Relaxed structures from a DFT study of an As dangling bond (backed by two Ga) near the interface of Al2O3 on As-terminated GaAs(001)

They can include metastable forms and reference structures, such as a clean host or a free molecule. Learned potentials proposed many of the starting structures, and made any amorphous part.

A reaction's end (Al56As56FGa48H4O78, net moment 1 μB), relaxed in r2SCAN:
243
Lattice="11.3358 0 0 0 11.3358 0 -0.0883 -0.3394 31.3893" pbc="T T T"
As 9.624 3.464 0.052
As 3.642 3.522 0.269
As 1.124 6.522 0.275
As 7.539 7.295 0.312
As 0.875 0.39 0.385
H 0.059 5.463 0.516
As 10.325 10.011 0.556
As 4.856 10.139 0.742
As 6.565 0.574 0.928
Ga 8.58 5.27 1.401
Ga 11.168 2.506 1.616
Ga 2.708 5.26 1.695
Ga 5.383 2.666 1.756
Ga 0.04 8.057 1.815
Ga 5.9 8.164 1.877
Ga 2.76 11.006 1.89
Ga 8.582 10.925 2.083
As 7.081 3.954 3.01
As 4.245 6.722 3.051
As 9.847 6.663 3.127
As 1.324 3.833 3.153
As 4.134 1.15 3.288
As 9.946 1.148 3.293
As 1.448 9.468 3.256
As 7.153 9.518 3.451
Ga 5.658 5.31 4.497
Ga 8.425 2.553 4.578
Ga 11.283 5.276 4.558
Ga 2.879 8.052 4.617
Ga 0.01 10.957 4.631
Ga 2.722 2.529 4.681
Ga 8.557 8.026 4.718
Ga 5.619 11.017 4.662
As 7.073 1.089 6.028
As 4.24 3.929 6
As 9.872 3.903 6.031
As 1.412 6.657 6.002
As 7.041 6.66 6.045
As 4.232 9.535 6.036
As 1.387 1.036 6.076
As 9.95 9.527 6.055
Ga 5.641 2.494 7.419
Ga 11.289 2.461 7.447
Ga 0.034 8.102 7.431
Ga 5.659 8.128 7.447
Ga 8.499 10.965 7.437
Ga 2.827 5.295 7.461
Ga 8.47 5.281 7.469
Ga 2.822 10.951 7.463
As 4.252 1.056 8.84
As 9.918 6.712 8.839
As 9.91 1.036 8.879
As 1.399 3.861 8.867
As 7.06 3.861 8.869
As 4.242 6.723 8.878
As 1.421 9.511 8.865
As 7.082 9.54 8.863
Ga 2.84 2.45 10.277
Ga 8.485 2.456 10.28
Ga -0.025 5.294 10.268
Ga 5.666 5.294 10.272
Ga 2.823 8.124 10.307
Ga 8.507 8.106 10.271
Ga 0.003 10.92 10.268
Ga 5.668 10.986 10.264
As 1.45 0.982 11.668
As 7.098 1.037 11.7
As 4.257 3.893 11.689
As 9.861 3.919 11.692
As 1.403 6.679 11.707
As 7.12 6.657 11.702
As 9.908 9.518 11.695
As 4.245 9.572 11.684
Ga -0.026 2.428 12.943
Ga 5.678 8.115 13.003
Ga 5.739 2.532 13.082
Ga 2.823 5.271 13.136
Ga 11.29 8.072 13.108
Ga 8.505 10.931 13.123
Ga 2.882 10.975 13.184
Ga 8.471 5.269 13.264
As 9.914 1.12 14.415
As 1.375 3.737 14.405
As 4.386 1.137 14.503
As 4.309 6.751 14.475
As 1.378 9.483 14.515
As 7.055 9.454 14.479
As 7.051 3.825 14.722
As 9.943 6.7 14.668
Ga 0.023 11.081 15.806
Ga 2.899 2.515 15.9
Ga 11.251 4.987 15.918
Ga 2.87 8.124 15.909
Ga 5.823 11.019 15.89
Ga 5.506 5.275 16.044
Ga 8.433 8.125 16.037
Ga 8.583 2.368 16.103
As 1.946 6.029 16.995
As 3.857 10.07 17.124
As 9.483 10.114 17.114
As 7.627 0.442 17.442
As 2.188 0.646 17.443
As 3.707 4.318 17.437
As 10.142 3.571 17.515
As 7.043 6.657 17.527
H 3.501 1.121 18.262
H 1.483 6.288 18.412
Al 8.712 5.19 18.637
F 6.924 2.847 18.694
Al 10.03 9.911 19.452
Al 4.289 10.332 19.504
O 9.783 6.147 19.675
Al 6.384 7.421 19.745
O 10.897 8.398 19.911
O 5.082 8.785 20.046
O 5.378 0.359 20.083
O 8.226 4.432 20.244
O 2.217 7.546 20.229
O 8.428 10.135 20.158
O 2.605 10.374 20.172
O 2.674 2.033 20.328
Al 7.306 0.141 20.357
Al 7.167 3.066 20.402
Al 1.2 9.136 20.382
O 0.088 10.708 20.362
Al 1.474 0.618 20.52
O 5.326 3.335 20.476
O 5.1 6.311 20.454
O 8.306 1.6 20.564
Al 4.408 1.842 20.57
O 0.342 4.673 20.646
O 0.249 1.995 20.653
Al 3.926 7.615 20.708
O 2.808 4.751 20.831
Al 1.52 5.966 20.804
O 7.751 7.758 20.792
Al 9.603 7.447 20.896
Al 1.51 3.319 20.98
Al 9.881 4.791 20.97
Al 4.551 4.764 21.166
Al 9.971 1.706 21.323
Al 7.874 9.228 21.894
O 9.739 3.31 22.107
O 7.203 10.905 22.135
O 9.751 6.115 22.181
O 9.62 8.909 22.153
O 1.061 9.103 22.159
O 1.768 0.62 22.347
O 4.367 1.718 22.35
O 6.961 2.899 22.44
O 3.748 7.747 22.446
Al 10.924 10.13 22.437
O 10.16 0.411 22.505
O 1.305 6.421 22.527
O 1.481 3.476 22.919
O 4.816 4.593 22.88
Al 2.061 7.96 23.03
O 4.13 10.255 22.969
Al 3.424 0.419 23.073
O 6.675 8.515 23.173
Al 8.466 3.098 23.311
Al 4.937 8.823 23.277
Al 5.436 2.715 23.35
Al 1.35 1.831 23.607
Al 7.483 0.261 23.75
Al 1.293 5.098 23.714
Al 9.508 5.949 23.897
O 8.611 1.593 24.177
O 11.174 10.335 24.226
O 8.437 4.528 24.324
O 5.98 0.921 24.365
Al 10.018 0.45 24.521
O 2.744 1.163 24.538
O 8.739 7.414 24.471
O -0.04 1.809 24.629
Al 4.59 5.083 24.613
O 2.742 5.64 24.606
O 8.636 10.447 24.563
O 11.075 5.385 24.654
O 2.049 8.526 24.687
Al 6.739 7.675 24.835
O 4.993 3.341 24.929
O 4.922 8.253 24.948
O 6.266 5.954 25.054
Al 9.107 8.922 25.346
Al 0.764 9.544 25.437
Al 7.481 4.879 25.82
Al 3.486 9.003 25.817
Al 5.602 0.367 25.995
O 4.229 10.599 25.983
Al 2.842 0.559 26.217
O 7.562 8.545 26.274
O 10.712 8.758 26.314
Al -0.034 1.995 26.404
Al 2.716 6.031 26.396
O 1.88 10.378 26.441
O 10.273 0.536 26.519
O 4.127 5.024 26.492
Al 10.805 5.125 26.476
O 8.972 5.607 26.599
Al 4.736 3.376 26.706
O 4.456 1.525 26.845
O 1.691 1.892 26.837
O 6.972 0.065 26.944
O 10.605 3.477 26.987
O 6.55 3.831 26.968
O 1.116 5.619 26.971
O 3.157 7.684 26.975
Al 7.696 8.41 27.998
Al 11.097 8.687 28.126
Al 10.311 0.326 28.287
O 3.742 3.154 28.431
Al 8.818 5.657 28.378
O 7.409 6.741 28.489
Al 1.718 2.375 28.578
O 9.387 8.606 28.636
Al 6.928 0.147 28.657
O 11.191 1.777 28.749
Al 6.806 3.574 28.738
O 10.531 5.531 28.676
O 1.03 7.629 28.696
O 0.172 10.346 28.681
Al 4.435 1.407 28.755
Al 2.951 7.713 28.769
O 8.476 4.025 28.888
Al 1.029 5.746 28.903
O 5.13 -0.228 29.013
O 6.228 1.937 29.007
O 8.786 0.016 29.131
O 2.65 0.894 29.069
Al 10.529 3.544 29.066
O 2.899 5.9 29.071
O 1.05 3.907 29.158
O 7.086 9.533 29.241
O 4.834 7.788 29.298
O 5.654 4.863 29.398
O 2.94 9.433 29.38
Al 1.742 10.747 29.547
Al 3.897 4.494 29.627
Al 6.1 6.569 29.741
Al 4.761 9.548 29.738
Al 8.782 9.73 29.971
H 6.852 0.404 30.862

A reaction's end (Al56As56FGa48H4O78, net moment 1 μB), relaxed in r2SCAN:
243
Lattice="11.3358 0 0 0 11.3358 0 -0.0883 -0.3394 31.3893" pbc="T T T"
As 10.117 3.965 0.205
As 3.615 3.541 0.276
As 1.224 6.608 0.297
As 7.482 7.269 0.342
As 0.859 0.363 0.394
H 11.219 5.11 0.38
As 10.302 9.986 0.579
As 4.812 10.1 0.759
As 6.516 0.535 0.958
Ga 8.472 5.352 1.576
Ga 11.268 2.429 1.733
Ga 2.701 5.264 1.73
Ga 5.323 2.636 1.771
Ga 0.035 8.03 1.843
Ga 5.855 8.141 1.916
Ga 2.732 10.977 1.923
Ga 8.546 10.882 2.106
As 7.037 3.901 3.049
As 4.219 6.706 3.113
As 1.348 3.829 3.227
As 9.844 6.671 3.201
As 4.107 1.121 3.323
As 9.899 1.128 3.312
As 1.423 9.448 3.296
As 7.122 9.49 3.488
Ga 8.403 2.533 4.641
Ga 5.637 5.292 4.555
Ga 11.264 5.25 4.628
Ga 2.849 8.037 4.679
Ga -0.009 10.943 4.672
Ga 5.597 10.994 4.709
Ga 2.729 2.503 4.752
Ga 8.535 8.028 4.787
As 1.368 1.015 6.12
As 7.05 1.063 6.077
As 4.242 3.899 6.059
As 9.849 3.879 6.085
As 1.384 6.642 6.06
As 7.028 6.635 6.092
As 4.208 9.517 6.085
As 9.933 9.523 6.106
Ga 11.27 2.432 7.507
Ga 5.629 2.461 7.5
Ga 2.808 5.264 7.511
Ga 8.447 5.257 7.538
Ga 0.001 8.088 7.506
Ga 5.632 8.098 7.5
Ga 2.797 10.928 7.531
Ga 8.475 10.942 7.502
As 4.234 1.02 8.912
As 9.888 1.01 8.93
As 1.386 3.829 8.909
As 7.045 3.834 8.937
As 4.215 6.688 8.918
As 9.887 6.688 8.907
As 1.394 9.495 8.932
As 7.056 9.506 8.906
Ga 5.631 5.264 10.337
Ga 11.303 5.26 10.321
Ga 5.648 10.929 10.341
Ga 2.817 2.423 10.352
Ga 8.475 2.424 10.352
Ga 2.793 8.077 10.361
Ga 8.455 8.074 10.351
Ga -0.024 10.912 10.352
As 9.87 3.88 11.74
As 4.223 9.492 11.737
As 9.875 9.486 11.744
As 1.423 0.978 11.751
As 7.082 0.999 11.753
As 4.223 3.876 11.758
As 1.384 6.635 11.761
As 7.054 6.628 11.78
Ga -0.003 2.462 13.081
Ga 5.7 2.484 13.135
Ga 2.8 5.251 13.243
Ga 5.586 8.03 13.153
Ga 11.25 8.021 13.151
Ga 2.849 10.893 13.211
Ga 8.491 10.906 13.193
Ga 8.459 5.226 13.277
As 4.332 1.053 14.504
As 9.947 1.069 14.482
As 1.355 9.403 14.527
As 7.007 9.43 14.526
As 1.382 3.778 14.579
As 7.078 3.768 14.712
As 9.904 6.641 14.679
As 4.211 6.687 14.685
Ga 0.086 11.015 15.841
Ga 5.737 10.969 15.943
Ga 2.858 2.365 15.962
Ga 8.418 8.087 16.026
Ga 8.594 2.328 16.131
Ga 5.527 5.123 16.091
Ga 11.282 5.09 16.086
Ga 2.656 8.017 16.113
As 9.492 10.057 17.11
As 3.703 10.125 17.158
As 1.841 0.551 17.363
As 7.619 0.385 17.452
As 10.116 3.549 17.544
As 3.972 3.894 17.492
As 7.036 6.633 17.502
As 1.307 6.511 17.593
H 0.217 7.561 17.695
H 4.993 2.818 17.817
Al 8.726 5.217 18.622
F 6.949 2.775 18.767
Al 10.085 9.931 19.438
Al 4.301 10.384 19.486
O 9.806 6.183 19.64
Al 6.419 7.487 19.685
O 5.376 0.43 20.024
O 10.939 8.431 19.953
O 5.149 8.871 20.034
O 2.732 2.068 20.244
O 8.247 4.473 20.235
O 2.3 7.687 20.217
O 8.497 10.172 20.157
O 2.645 10.449 20.192
Al 7.353 0.178 20.283
Al 7.222 3.097 20.439
O 5.118 6.392 20.375
Al 1.254 9.201 20.385
O 0.122 10.745 20.36
Al 1.534 0.657 20.482
Al 4.444 1.893 20.541
O 5.358 3.401 20.53
Al 1.51 6.036 20.467
O 8.353 1.625 20.584
O 0.302 2.02 20.638
O 0.35 4.684 20.604
O 2.803 4.8 20.689
Al 3.981 7.711 20.697
O 7.78 7.797 20.747
Al 1.546 3.365 20.907
Al 9.914 4.808 20.929
Al 9.63 7.473 20.871
Al 4.52 4.868 21.029
Al 10.026 1.726 21.301
Al 7.908 9.269 21.838
O 9.776 3.327 22.098
O 9.759 6.132 22.135
O 7.202 10.927 22.077
O 9.634 8.918 22.159
O 1.102 9.158 22.162
O 1.859 0.686 22.319
O 4.434 1.775 22.333
O 7.002 3.01 22.398
O 1.36 6.455 22.364
O 3.822 7.766 22.44
Al 10.943 10.14 22.406
O 10.198 0.434 22.493
O 4.768 4.745 22.784
O 1.541 3.503 22.865
Al 2.105 7.972 22.963
O 4.086 10.256 22.983
Al 3.513 0.479 23.095
Al 5.39 3.038 23.089
O 6.721 8.546 23.146
Al 4.989 8.876 23.248
Al 8.5 3.089 23.291
Al 1.386 1.859 23.569
Al 1.326 5.155 23.555
Al 7.447 0.199 23.74
Al 9.523 5.955 23.829
O 8.564 1.572 24.139
O 11.164 10.33 24.2
O 8.476 4.527 24.306
O 5.925 0.579 24.419
Al 10.013 0.453 24.457
O 2.77 1.195 24.547
O 2.741 5.687 24.548
O 8.749 7.395 24.453
O 8.655 10.435 24.54
O -0.026 1.817 24.588
Al 4.589 5.143 24.568
O 11.104 5.402 24.559
O 2.088 8.544 24.661
O 5.092 3.379 24.784
Al 6.795 7.681 24.787
O 4.988 8.263 24.918
O 6.276 5.963 25.025
Al 9.138 8.918 25.31
Al 0.777 9.554 25.392
Al 7.499 4.88 25.772
Al 3.545 8.902 25.764
Al 5.582 0.198 26.05
O 4.13 10.518 26.133
Al 2.794 0.543 26.211
Al 10.809 5.11 26.339
Al 2.69 5.982 26.347
O 7.598 8.52 26.259
O 10.731 8.738 26.279
Al -0.023 1.987 26.356
O 4.088 4.935 26.419
O 10.243 0.572 26.506
O 1.708 10.491 26.459
Al 4.793 3.314 26.558
O 8.993 5.587 26.59
O 4.489 1.504 26.817
O 1.691 1.928 26.823
O 10.62 3.487 26.941
O 6.567 3.817 26.916
O 1.08 5.615 26.931
O 3.167 7.622 26.942
O 6.952 -0.059 27.018
Al 7.713 8.413 27.985
Al 11.107 8.698 28.078
Al 10.296 0.345 28.265
O 3.704 3.113 28.442
Al 8.828 5.631 28.368
O 7.431 6.733 28.5
Al 1.773 2.397 28.552
O 9.406 8.61 28.617
Al 6.925 0.115 28.713
Al 4.437 1.395 28.727
Al 6.807 3.558 28.685
O 10.52 5.508 28.742
O 1.025 7.616 28.663
Al 2.943 7.69 28.739
O 0.135 10.348 28.7
O 11.158 1.798 28.756
Al 10.548 3.553 28.924
O 8.494 3.975 28.884
Al 1.012 5.738 28.852
O 2.641 0.874 29.043
O 6.235 1.929 28.998
O 2.885 5.878 29.041
O 5.123 -0.233 29.072
O 1.051 3.91 29.117
O 8.792 0.038 29.167
O 4.827 7.778 29.285
O 7.118 9.51 29.273
O 5.653 4.847 29.351
O 2.916 9.415 29.358
Al 1.725 10.741 29.507
Al 3.894 4.474 29.598
Al 6.095 6.554 29.724
Al 4.717 9.532 29.748
Al 8.822 9.73 29.951
H 6.82 0.358 30.891

A reaction's end (Al56As56FGa48H4O78, net moment 1 μB), relaxed in r2SCAN:
243
Lattice="11.3358 0 0 0 11.3358 0 -0.0883 -0.3394 31.3893" pbc="T T T"
As 9.638 3.463 0.057
As 3.64 3.528 0.279
As 1.138 6.535 0.278
As 7.54 7.3 0.32
As 0.88 0.402 0.38
H 0.072 5.479 0.521
As 10.334 10.024 0.56
As 4.863 10.153 0.737
As 6.572 0.59 0.918
Ga 8.587 5.281 1.404
Ga 11.177 2.525 1.634
Ga 2.718 5.279 1.701
Ga 5.388 2.68 1.756
Ga 0.048 8.072 1.818
Ga 5.904 8.182 1.883
Ga 2.764 11.023 1.888
Ga 8.584 10.947 2.081
As 7.082 3.976 3.009
As 4.244 6.748 3.058
As 9.847 6.686 3.127
As 1.328 3.86 3.164
As 4.134 1.17 3.288
As 9.946 1.168 3.298
As 1.448 9.493 3.257
As 7.152 9.545 3.453
Ga 5.66 5.337 4.5
Ga 8.422 2.581 4.58
Ga 11.281 5.308 4.565
Ga 2.875 8.083 4.622
Ga 0.011 10.982 4.639
Ga 2.724 2.552 4.688
Ga 8.556 8.054 4.721
Ga 5.615 11.045 4.665
As 7.063 1.127 6.028
As 9.862 3.939 6.032
As 4.237 3.963 6.001
As 1.399 6.701 6.007
As 4.22 9.574 6.04
As 1.38 1.069 6.084
As 7.034 6.694 6.05
As 9.942 9.562 6.06
Ga 5.636 2.534 7.428
Ga 0.023 8.147 7.446
Ga 5.645 8.166 7.447
Ga 8.488 11.007 7.436
Ga 11.276 2.5 7.45
Ga 2.818 5.335 7.453
Ga 8.462 5.319 7.478
Ga 2.814 10.99 7.479
As 9.902 6.757 8.849
As 4.243 1.105 8.851
As 9.886 1.085 8.883
As 1.387 3.91 8.856
As 7.048 3.906 8.884
As 4.218 6.768 8.874
As 1.4 9.564 8.884
As 7.061 9.59 8.854
Ga 2.823 2.51 10.274
Ga 8.47 2.503 10.303
Ga -0.028 5.34 10.268
Ga 5.641 5.347 10.272
Ga 2.801 8.164 10.315
Ga 8.476 8.16 10.266
Ga -0.021 10.989 10.285
Ga 5.658 11.032 10.274
As 1.423 1.074 11.673
As 7.074 1.087 11.727
As 4.225 3.96 11.695
As 9.865 3.97 11.698
As 1.386 6.719 11.722
As 7.072 6.729 11.697
As 4.222 9.622 11.679
As 9.868 9.575 11.686
Ga -0.005 2.536 13.005
Ga 5.631 8.173 13.031
Ga 5.679 2.583 13.091
Ga 11.249 8.122 13.085
Ga 8.489 10.984 13.149
Ga 2.813 5.329 13.179
Ga 8.453 5.343 13.212
Ga 2.841 11.03 13.152
As 9.95 1.15 14.426
As 1.323 9.554 14.444
As 4.321 1.174 14.509
As 1.383 3.838 14.512
As 4.251 6.848 14.53
As 6.992 9.535 14.505
As 9.879 6.773 14.635
As 7.064 3.882 14.657
Ga 0.066 11.116 15.835
Ga 2.725 8.211 15.925
Ga 5.729 11.087 15.929
Ga 2.78 2.393 15.994
Ga 8.582 2.413 16.035
Ga 11.248 5.173 15.958
Ga 5.605 5.392 15.976
Ga 8.42 8.229 16.016
As 3.715 10.19 17.144
As 9.454 10.213 17.135
As 3.747 4.358 17.155
As 1.526 6.524 17.241
As 1.82 0.584 17.394
As 7.563 0.552 17.43
As 10.153 3.594 17.449
As 7.095 6.688 17.523
H 0.545 7.431 17.987
F 4.534 1.671 18.549
H 4.347 3.981 18.475
Al 8.742 5.171 18.591
Al 9.999 9.888 19.467
Al 4.294 10.252 19.509
O 9.766 6.091 19.691
Al 6.392 7.373 19.744
O 10.861 8.366 19.908
O 5.063 8.679 19.99
O 8.233 4.291 20.144
O 5.436 0.126 20.228
O 2.22 7.478 20.209
O 8.4 10.108 20.188
O 2.594 10.313 20.161
Al 4.471 1.779 20.27
O 2.673 1.982 20.321
O 5.521 3.283 20.432
O 5.129 6.223 20.439
Al 1.198 9.074 20.364
O 0.068 10.656 20.395
Al 7.247 0.062 20.484
Al 1.48 0.576 20.455
O 8.223 1.562 20.614
O 0.223 1.944 20.637
O 0.357 4.604 20.622
Al 1.553 5.885 20.744
Al 3.93 7.514 20.681
Al 7.248 3.062 20.843
O 2.854 4.671 20.771
O 7.756 7.711 20.804
Al 9.9 4.729 20.939
Al 9.606 7.401 20.905
Al 1.529 3.243 20.954
Al 4.597 4.667 21.147
Al 9.966 1.64 21.326
Al 7.893 9.164 21.936
O 9.69 3.252 22.101
O 1.065 9.028 22.14
O 4.443 1.681 22.218
O 9.743 6.039 22.17
O 9.637 8.854 22.166
O 7.262 10.843 22.242
O 1.769 0.57 22.306
O 3.768 7.695 22.419
Al 10.951 10.096 22.407
O 10.14 0.364 22.517
O 1.338 6.343 22.479
O 7.015 2.915 22.622
Al 3.462 0.401 22.947
O 1.494 3.424 22.89
O 4.835 4.527 22.861
Al 2.076 7.89 22.997
O 4.14 10.215 22.988
O 6.68 8.451 23.181
Al 4.938 8.775 23.267
Al 5.414 2.589 23.391
Al 8.565 3.043 23.452
Al 1.388 1.775 23.576
Al 1.324 5.043 23.683
Al 7.533 0.2 23.842
Al 9.546 5.919 23.893
O 11.225 10.298 24.198
O 8.662 1.53 24.272
O 6.011 0.915 24.373
O 8.513 4.498 24.391
O 2.814 1.131 24.468
O 8.765 7.368 24.472
Al 10.077 0.382 24.55
O 0.004 1.765 24.613
Al 4.604 5.031 24.591
O 11.114 5.355 24.634
O 2.762 5.589 24.586
O 8.687 10.386 24.62
O 2.062 8.441 24.662
Al 6.73 7.633 24.842
O 4.949 3.289 24.93
O 4.923 8.203 24.94
O 6.292 5.903 25.041
Al 9.127 8.85 25.374
Al 0.793 9.478 25.4
Al 3.489 8.983 25.801
Al 7.516 4.874 25.853
Al 5.618 0.346 26.003
O 4.27 10.564 25.971
Al 2.88 0.523 26.153
O 7.571 8.482 26.284
O 10.746 8.715 26.305
Al 0.009 1.967 26.39
Al 2.734 6.014 26.372
O 1.929 10.325 26.374
O 10.331 0.497 26.512
O 4.147 5.01 26.485
Al 10.836 5.096 26.455
O 9.016 5.604 26.629
Al 4.738 3.357 26.708
O 4.473 1.495 26.84
O 1.735 1.844 26.814
O 7.006 0.045 26.924
O 10.643 3.45 26.956
O 6.562 3.806 26.959
O 1.135 5.604 26.966
O 3.169 7.663 26.966
Al 7.72 8.37 28.01
Al 11.129 8.664 28.12
Al 10.351 0.303 28.28
O 3.762 3.128 28.424
Al 8.856 5.627 28.408
O 7.439 6.705 28.511
Al 6.958 0.117 28.642
Al 1.761 2.347 28.56
O 9.418 8.583 28.629
Al 4.457 1.371 28.742
O 11.228 1.759 28.731
Al 6.822 3.547 28.732
O 10.563 5.482 28.722
O 1.053 7.601 28.694
O 0.212 10.323 28.668
Al 2.973 7.689 28.761
O 8.493 3.989 28.879
Al 1.058 5.721 28.904
O 5.157 -0.263 28.988
O 6.247 1.907 28.993
O 8.819 -0.001 29.113
O 2.679 0.871 29.08
Al 10.573 3.52 29.085
O 1.094 3.878 29.148
O 2.923 5.881 29.074
O 7.122 9.518 29.234
O 4.858 7.77 29.291
O 5.671 4.835 29.396
O 2.957 9.41 29.379
Al 3.912 4.469 29.628
Al 1.766 10.729 29.561
Al 6.114 6.542 29.75
Al 4.773 9.527 29.736
Al 8.815 9.717 29.962
H 6.86 0.415 30.852

A reaction's end (Al56As56FGa48H4O78, net moment 1 μB), relaxed in r2SCAN:
243
Lattice="11.3358 0 0 0 11.3358 0 -0.0883 -0.3394 31.3893" pbc="T T T"
As 9.632 3.47 0.059
As 3.635 3.534 0.281
As 1.131 6.539 0.285
As 7.532 7.301 0.324
As 0.872 0.403 0.385
H 0.066 5.481 0.525
As 10.323 10.026 0.563
As 4.854 10.156 0.742
As 6.563 0.593 0.925
Ga 8.576 5.281 1.409
Ga 11.168 2.523 1.635
Ga 2.708 5.278 1.706
Ga 5.379 2.682 1.763
Ga 0.037 8.073 1.824
Ga 5.894 8.182 1.885
Ga 2.755 11.023 1.895
Ga 8.575 10.947 2.085
As 7.072 3.975 3.018
As 4.236 6.747 3.063
As 9.838 6.685 3.134
As 1.319 3.857 3.167
As 4.124 1.171 3.295
As 9.937 1.167 3.303
As 1.438 9.492 3.264
As 7.143 9.544 3.457
Ga 5.649 5.335 4.508
Ga 8.414 2.577 4.587
Ga 11.272 5.302 4.569
Ga 2.867 8.079 4.628
Ga -0.001 10.981 4.645
Ga 2.712 2.551 4.694
Ga 8.546 8.052 4.726
Ga 5.607 11.042 4.67
As 7.055 1.121 6.036
As 9.855 3.933 6.04
As 4.224 3.961 6.011
As 1.393 6.691 6.012
As 4.214 9.569 6.046
As 1.37 1.066 6.091
As 7.024 6.693 6.057
As 9.931 9.558 6.068
Ga 5.624 2.529 7.431
Ga 0.015 8.136 7.445
Ga 8.477 11 7.448
Ga 11.267 2.493 7.461
Ga 2.807 5.33 7.471
Ga 8.451 5.312 7.48
Ga 5.637 8.163 7.458
Ga 2.805 10.986 7.482
As 9.894 6.748 8.85
As 4.236 1.096 8.857
As 9.876 1.078 8.896
As 1.375 3.9 8.875
As 7.034 3.902 8.885
As 4.212 6.766 8.89
As 1.394 9.552 8.88
As 7.053 9.582 8.873
Ga 2.819 2.496 10.287
Ga 8.45 2.498 10.306
Ga 5.635 5.34 10.283
Ga 11.285 5.33 10.279
Ga 8.476 8.147 10.273
Ga 2.795 8.169 10.326
Ga -0.028 10.965 10.282
Ga 5.646 11.028 10.289
As 1.423 1.035 11.67
As 7.063 1.085 11.739
As 4.224 3.948 11.706
As 9.83 3.966 11.71
As 1.373 6.716 11.718
As 7.079 6.715 11.71
As 4.209 9.625 11.705
As 9.868 9.558 11.697
Ga -0.038 2.488 12.955
Ga 5.643 8.171 13.026
Ga 5.678 2.578 13.117
Ga 11.249 8.107 13.1
Ga 8.48 10.973 13.146
Ga 2.796 5.327 13.166
Ga 2.838 11.033 13.202
Ga 8.422 5.325 13.262
As 9.95 1.123 14.418
As 1.357 3.783 14.435
As 4.273 6.822 14.509
As 1.321 9.519 14.49
As 6.986 9.54 14.507
As 4.292 1.221 14.555
As 7.012 3.887 14.725
As 9.872 6.779 14.667
Ga 0.073 11.12 15.85
Ga 11.223 5.095 15.871
Ga 2.829 8.233 15.923
Ga 5.728 11.111 15.923
Ga 8.555 2.376 16.021
Ga 2.795 2.534 16.044
Ga 5.461 5.336 16.082
Ga 8.389 8.241 16.05
As 1.883 6.139 16.984
As 9.453 10.22 17.138
As 3.718 10.228 17.164
As 7.563 0.548 17.438
As 1.821 0.626 17.387
As 10.164 3.577 17.452
As 3.623 4.411 17.484
As 7.023 6.75 17.52
H 7.867 3.877 17.708
H 1.353 6.391 18.378
F 4.557 1.808 18.504
Al 8.581 5.148 18.637
Al 9.992 9.898 19.468
Al 4.279 10.276 19.532
O 9.714 6.086 19.655
Al 6.375 7.411 19.747
O 10.869 8.364 19.873
O 5.048 8.717 20.021
O 5.418 0.182 20.191
Al 4.459 1.839 20.228
O 2.212 7.492 20.223
O 8.388 10.133 20.175
O 2.576 10.328 20.164
O 2.661 2.002 20.304
O 8.208 4.338 20.253
Al 1.467 0.596 20.445
O 5.513 3.32 20.436
Al 1.186 9.089 20.37
O 0.054 10.667 20.403
Al 7.237 0.091 20.466
O 5.122 6.261 20.459
O 8.216 1.59 20.61
O 0.211 1.966 20.625
O 0.351 4.633 20.62
Al 3.922 7.542 20.704
O 2.84 4.696 20.823
Al 1.547 5.907 20.797
O 7.746 7.737 20.8
Al 7.224 3.075 20.863
Al 9.89 4.754 20.941
Al 9.591 7.411 20.869
Al 1.522 3.264 20.957
Al 4.592 4.697 21.146
Al 9.958 1.665 21.331
Al 7.887 9.189 21.926
O 9.703 3.269 22.12
O 9.634 8.879 22.136
O 1.054 9.047 22.145
O 4.428 1.715 22.207
O 9.757 6.074 22.159
O 7.247 10.869 22.226
O 1.757 0.596 22.297
O 3.753 7.719 22.439
Al 10.94 10.117 22.404
O 10.131 0.386 22.518
O 1.322 6.37 22.513
O 7.008 2.915 22.637
Al 3.456 0.43 22.934
O 1.477 3.441 22.897
O 4.839 4.55 22.864
Al 2.064 7.919 23.015
O 4.138 10.244 22.964
O 6.673 8.478 23.179
Al 4.932 8.807 23.269
Al 5.397 2.616 23.386
Al 8.562 3.061 23.457
Al 1.374 1.79 23.577
Al 1.316 5.056 23.701
Al 7.519 0.223 23.831
Al 9.543 5.943 23.882
O 11.209 10.312 24.199
O 8.651 1.547 24.278
O 5.995 0.926 24.371
O 8.504 4.525 24.384
O 2.802 1.144 24.463
O 8.761 7.391 24.465
Al 10.063 0.399 24.551
O -0.006 1.777 24.619
Al 4.598 5.05 24.594
O 11.102 5.37 24.64
O 2.756 5.602 24.597
O 8.672 10.404 24.61
O 2.054 8.472 24.676
Al 6.724 7.654 24.838
O 4.933 3.306 24.931
O 4.918 8.23 24.942
O 6.284 5.926 25.044
Al 9.12 8.871 25.37
Al 0.781 9.507 25.41
Al 3.483 8.997 25.809
Al 7.509 4.894 25.85
Al 5.607 0.358 26.001
O 4.254 10.581 25.972
Al 2.869 0.543 26.151
O 7.566 8.498 26.284
O 10.735 8.736 26.31
Al -0.002 1.98 26.396
Al 2.728 6.024 26.383
O 1.911 10.355 26.388
O 10.319 0.509 26.514
O 4.145 5.026 26.495
Al 10.824 5.111 26.459
O 9.006 5.621 26.631
Al 4.731 3.371 26.707
O 4.464 1.51 26.841
O 1.728 1.867 26.812
O 6.993 0.053 26.927
O 10.63 3.464 26.961
O 6.557 3.82 26.956
O 1.125 5.616 26.969
O 3.162 7.677 26.972
Al 7.711 8.383 28.01
Al 11.119 8.676 28.123
Al 10.34 0.315 28.282
O 3.748 3.139 28.428
Al 8.846 5.64 28.41
O 7.428 6.718 28.513
Al 6.947 0.129 28.643
Al 1.756 2.363 28.559
O 9.408 8.594 28.633
Al 4.447 1.383 28.742
O 11.219 1.77 28.728
Al 6.814 3.56 28.729
O 10.553 5.496 28.724
O 1.043 7.614 28.698
O 0.199 10.334 28.675
Al 2.963 7.702 28.766
O 8.483 4.002 28.882
Al 1.047 5.733 28.907
O 5.147 -0.251 28.994
O 6.237 1.92 28.992
O 8.809 0.011 29.116
O 2.669 0.884 29.08
Al 10.563 3.531 29.082
O 2.913 5.892 29.076
O 1.083 3.89 29.151
O 7.112 9.528 29.236
O 4.848 7.78 29.297
O 5.662 4.845 29.395
O 2.948 9.423 29.382
Al 3.903 4.481 29.63
Al 1.757 10.741 29.56
Al 4.764 9.539 29.741
Al 6.104 6.553 29.752
Al 8.805 9.728 29.963
H 6.852 0.421 30.858
